Relaxed crystal structures

BaMgSbH (P4/nmm), relaxed in r2SCAN:
{"group": "P4/nmm", "origin": 2, "cell": {"a": 4.658, "c": 9.543}, "sites": [["Ba", "2c", 0.25, 0.25, 0.1394], ["Mg", "2b", 0.75, 0.25, 0.5], ["Sb", "2c", 0.25, 0.25, 0.6793], ["H", "2a", 0.75, 0.25, 0]]}

BaMgSbH (P3m1), relaxed in r2SCAN:
{"group": "P3m1", "cell": {"a": 4.762, "c": 5.255}, "sites": [["Ba", "1a", 0, 0, 0], ["Mg", "1b", "1/3", "2/3", 0.4429], ["Sb", "1c", "2/3", "1/3", 0.5423], ["H", "1b", "1/3", "2/3", 0.0801]]}

BaMgBiH (P3m1), relaxed in r2SCAN:
{"group": "P3m1", "cell": {"a": 4.83, "c": 5.325}, "sites": [["Ba", "1a", 0, 0, 0], ["Mg", "1b", "1/3", "2/3", 0.4349], ["Bi", "1c", "2/3", "1/3", 0.5479], ["H", "1b", "1/3", "2/3", 0.0789]]}

BaZnSbH (P3m1), relaxed in r2SCAN:
{"group": "P3m1", "cell": {"a": 4.562, "c": 5.221}, "sites": [["Ba", "1a", 0, 0, 0], ["Zn", "1b", "1/3", "2/3", 0.4205], ["Sb", "1c", "2/3", "1/3", 0.5355], ["H", "1b", "1/3", "2/3", 0.0949]]}

BaCdSbH (Pmn21), relaxed in r2SCAN:
{"group": "Pmn2_1", "cell": {"a": 4.769, "b": 5.228, "c": 8.368}, "sites": [["Ba", "2a", 0, 0.0136, 0], ["Cd", "2a", 0, 0.427, 0.3337], ["Sb", "2a", 0, 0.4666, 0.6693], ["H", "2a", 0, 0.0529, 0.3308]]}

BaCdSbH (P-3m1), relaxed in r2SCAN:
{"group": "P-3m1", "cell": {"a": 4.761, "c": 10.788}, "sites": [["Ba", "1a", 0, 0, 0], ["Ba", "1b", 0, 0, 0.5], ["Cd", "2d", "1/3", "2/3", 0.2244], ["Sb", "2d", "1/3", "2/3", 0.7054], ["H", "2d", "1/3", "2/3", 0.0505]]}
